Relaxed structures from a DFT study of BH2 adsorbed on Rh(111) precovered with 4.0 Cl per nm²

They can include metastable forms and reference structures, such as a clean host or a free molecule. Learned potentials proposed many of the starting structures, and made any amorphous part.

A slab (BCl4H2Rh64), relaxed in rev-vdW-DF2 with the first 32 atoms held:
71
Lattice="10.7803 0 0 -5.3901 9.336 0 0 0 22.5" pbc="T T F"
Rh 0 1.556 6
Rh 2.695 1.556 6
Rh 5.39 1.556 6
Rh 8.085 1.556 6
Rh -1.347 3.89 6
Rh 1.347 3.89 6
Rh 4.043 3.89 6
Rh 6.738 3.89 6
Rh -2.695 6.224 6
Rh 0 6.224 6
Rh 2.695 6.224 6
Rh 5.39 6.224 6
Rh -4.043 8.558 6
Rh -1.348 8.558 6
Rh 1.348 8.558 6
Rh 4.043 8.558 6
Rh 1.347 0.778 8.2
Rh 4.043 0.778 8.2
Rh 6.738 0.778 8.2
Rh 9.433 0.778 8.2
Rh 0 3.112 8.2
Rh 2.695 3.112 8.2
Rh 5.39 3.112 8.2
Rh 8.085 3.112 8.2
Rh -1.347 5.446 8.2
Rh 1.347 5.446 8.2
Rh 4.043 5.446 8.2
Rh 6.738 5.446 8.2
Rh -2.695 7.78 8.2
Rh 0 7.78 8.2
Rh 2.695 7.78 8.2
Rh 5.39 7.78 8.2
Rh 1.342 2.337 10.34
Rh 2.699 0.006 10.365
Rh 8.085 0.007 10.358
Rh -1.347 2.337 10.381
Rh 4.039 2.327 10.365
Rh 6.741 2.339 10.361
Rh -0.002 4.666 10.381
Rh 2.699 4.67 10.419
Rh 5.389 4.673 10.353
Rh 8.059 4.683 10.405
Rh -1.35 6.997 10.361
Rh 1.341 6.998 10.358
Rh 4.039 7.004 10.354
Rh 6.732 7.001 10.353
Rh 0.005 9.333 10.425
Rh 5.39 9.332 10.419
Rh 8.099 1.542 12.517
Rh 2.684 1.562 12.541
Rh 4.034 3.916 12.539
Rh 0.019 6.22 12.517
Rh 5.377 6.231 12.509
Rh -4.069 8.553 12.539
Rh 5.394 1.524 12.554
Rh -0.01 1.553 12.563
Rh -1.322 3.875 12.603
Rh 1.345 3.9 12.563
Rh 6.747 3.89 12.649
Rh -2.691 6.216 12.649
Rh 2.694 6.202 12.556
Rh -1.318 8.57 12.554
Rh 1.323 8.572 12.56
Rh 4.061 8.57 12.556
B -2.625 4.628 14.037
H -1.345 3.887 14.233
Cl 5.287 3.056 14.43
Cl 2.686 7.785 14.413
Cl -2.698 7.898 14.43
Cl 1.391 2.309 14.457
H 7.899 4.776 15.204

A slab (BCl4H2Rh64), relaxed in rev-vdW-DF2 with the first 32 atoms held:
71
Lattice="10.7803 0 0 -5.3901 9.336 0 0 0 22.5" pbc="T T F"
Rh 0 1.556 6
Rh 2.695 1.556 6
Rh 5.39 1.556 6
Rh 8.085 1.556 6
Rh -1.347 3.89 6
Rh 1.347 3.89 6
Rh 4.043 3.89 6
Rh 6.738 3.89 6
Rh -2.695 6.224 6
Rh 0 6.224 6
Rh 2.695 6.224 6
Rh 5.39 6.224 6
Rh -4.043 8.558 6
Rh -1.348 8.558 6
Rh 1.348 8.558 6
Rh 4.043 8.558 6
Rh 1.347 0.778 8.2
Rh 4.043 0.778 8.2
Rh 6.738 0.778 8.2
Rh 9.433 0.778 8.2
Rh 0 3.112 8.2
Rh 2.695 3.112 8.2
Rh 5.39 3.112 8.2
Rh 8.085 3.112 8.2
Rh -1.347 5.446 8.2
Rh 1.347 5.446 8.2
Rh 4.043 5.446 8.2
Rh 6.738 5.446 8.2
Rh -2.695 7.78 8.2
Rh 0 7.78 8.2
Rh 2.695 7.78 8.2
Rh 5.39 7.78 8.2
Rh 8.083 0.007 10.348
Rh 5.396 0.013 10.392
Rh 10.773 0 10.37
Rh 4.035 2.325 10.375
Rh 6.753 2.34 10.376
Rh 9.433 2.331 10.402
Rh 1.338 2.35 10.375
Rh -0.012 4.667 10.368
Rh 2.706 4.662 10.376
Rh 5.393 4.675 10.354
Rh 8.058 4.667 10.382
Rh -4.051 7.014 10.37
Rh -1.33 6.983 10.38
Rh 1.342 7.008 10.369
Rh 4.031 7.005 10.39
Rh -2.696 9.334 10.354
Rh 2.704 1.55 12.535
Rh 5.365 1.528 12.543
Rh 8.101 1.537 12.55
Rh -0.005 1.572 12.538
Rh 1.351 3.889 12.54
Rh 4.04 3.9 12.537
Rh 2.734 6.225 12.537
Rh 5.389 6.253 12.514
Rh -1.339 8.542 12.523
Rh -1.338 3.878 12.599
Rh -2.697 6.268 12.585
Rh -0.02 6.256 12.554
Rh -4.028 8.515 12.554
Rh 4.039 8.54 12.562
Rh 1.33 8.578 12.556
Rh 6.745 3.916 12.651
B -2.608 4.741 14.012
H -1.415 3.899 14.238
Cl 1.358 0.778 14.41
Cl 5.283 3.063 14.431
Cl 1.387 5.469 14.408
Cl 2.703 9.316 14.453
H -2.865 4.966 15.169

A slab (BCl4H2Rh64), relaxed in rev-vdW-DF2 with the first 32 atoms held:
71
Lattice="10.7803 0 0 -5.3901 9.336 0 0 0 22.5" pbc="T T F"
Rh 0 1.556 6
Rh 2.695 1.556 6
Rh 5.39 1.556 6
Rh 8.085 1.556 6
Rh -1.347 3.89 6
Rh 1.347 3.89 6
Rh 4.043 3.89 6
Rh 6.738 3.89 6
Rh -2.695 6.224 6
Rh 0 6.224 6
Rh 2.695 6.224 6
Rh 5.39 6.224 6
Rh -4.043 8.558 6
Rh -1.348 8.558 6
Rh 1.348 8.558 6
Rh 4.043 8.558 6
Rh 1.347 0.778 8.2
Rh 4.043 0.778 8.2
Rh 6.738 0.778 8.2
Rh 9.433 0.778 8.2
Rh 0 3.112 8.2
Rh 2.695 3.112 8.2
Rh 5.39 3.112 8.2
Rh 8.085 3.112 8.2
Rh -1.347 5.446 8.2
Rh 1.347 5.446 8.2
Rh 4.043 5.446 8.2
Rh 6.738 5.446 8.2
Rh -2.695 7.78 8.2
Rh 0 7.78 8.2
Rh 2.695 7.78 8.2
Rh 5.39 7.78 8.2
Rh -0.01 4.67 10.35
Rh 2.696 0.006 10.361
Rh 5.398 0.013 10.368
Rh 8.083 0.022 10.358
Rh -1.338 2.335 10.409
Rh 1.348 2.332 10.359
Rh 4.04 2.32 10.435
Rh 6.735 2.33 10.355
Rh 2.698 4.663 10.356
Rh 5.391 4.664 10.366
Rh 8.071 4.67 10.365
Rh -4.039 7.006 10.428
Rh -1.349 7.012 10.369
Rh 1.339 6.986 10.4
Rh 4.039 7.006 10.355
Rh 5.388 9.335 10.358
Rh -1.329 3.869 12.533
Rh 1.344 3.893 12.509
Rh 4.018 3.87 12.549
Rh 6.724 3.889 12.531
Rh 0.021 6.217 12.55
Rh 4.006 8.571 12.518
Rh 8.092 1.546 12.569
Rh -0.036 1.563 12.554
Rh 2.683 1.581 12.559
Rh -2.727 6.232 12.562
Rh 2.666 6.243 12.557
Rh 5.397 6.248 12.553
Rh -4.067 8.534 12.561
Rh -1.378 8.548 12.565
Rh 1.381 8.529 12.575
Rh 5.384 1.552 12.691
B -0.026 9.151 13.996
H -1.355 8.561 14.204
Cl 1.288 0.796 14.419
Cl -1.355 5.408 14.412
Cl 4.028 5.459 14.409
Cl 6.863 2.502 14.468
H 0.323 9.202 15.149

A slab (BCl4H2Rh64), relaxed in rev-vdW-DF2 with the first 32 atoms held:
71
Lattice="10.7803 0 0 -5.3901 9.336 0 0 0 22.5" pbc="T T F"
Rh 0 1.556 6
Rh 2.695 1.556 6
Rh 5.39 1.556 6
Rh 8.085 1.556 6
Rh -1.347 3.89 6
Rh 1.347 3.89 6
Rh 4.043 3.89 6
Rh 6.738 3.89 6
Rh -2.695 6.224 6
Rh 0 6.224 6
Rh 2.695 6.224 6
Rh 5.39 6.224 6
Rh -4.043 8.558 6
Rh -1.348 8.558 6
Rh 1.348 8.558 6
Rh 4.043 8.558 6
Rh 1.347 0.778 8.2
Rh 4.043 0.778 8.2
Rh 6.738 0.778 8.2
Rh 9.433 0.778 8.2
Rh 0 3.112 8.2
Rh 2.695 3.112 8.2
Rh 5.39 3.112 8.2
Rh 8.085 3.112 8.2
Rh -1.347 5.446 8.2
Rh 1.347 5.446 8.2
Rh 4.043 5.446 8.2
Rh 6.738 5.446 8.2
Rh -2.695 7.78 8.2
Rh 0 7.78 8.2
Rh 2.695 7.78 8.2
Rh 5.39 7.78 8.2
Rh 0.022 0.001 10.403
Rh 2.691 0.014 10.384
Rh 1.346 2.338 10.366
Rh 4.049 2.331 10.377
Rh 6.733 2.333 10.356
Rh 9.416 2.324 10.381
Rh -2.693 4.68 10.399
Rh 0.004 4.668 10.353
Rh 2.687 4.667 10.407
Rh 5.363 4.668 10.377
Rh -1.35 7.005 10.356
Rh 1.354 7.017 10.393
Rh 4.044 7.009 10.356
Rh 6.73 7.012 10.353
Rh -0.008 9.326 10.384
Rh 2.696 9.329 10.354
Rh 5.391 1.568 12.532
Rh 8.092 1.556 12.542
Rh -1.394 3.911 12.548
Rh 1.325 3.921 12.536
Rh 6.734 3.922 12.52
Rh 0.003 6.231 12.514
Rh -1.34 8.55 12.541
Rh -0.023 1.523 12.56
Rh 2.708 1.562 12.562
Rh 4.061 3.873 12.575
Rh -2.711 6.197 12.559
Rh 2.673 6.222 12.613
Rh 5.401 6.197 12.58
Rh 1.332 8.534 12.552
Rh -4.066 8.583 12.556
Rh 4.052 8.566 12.581
B 4.048 6.974 13.984
H 2.751 6.266 14.248
Cl 6.77 0.774 14.419
Cl -0.103 3.116 14.408
Cl -2.694 7.778 14.408
Cl 3.411 2.698 14.559
H 4.373 7.156 15.132
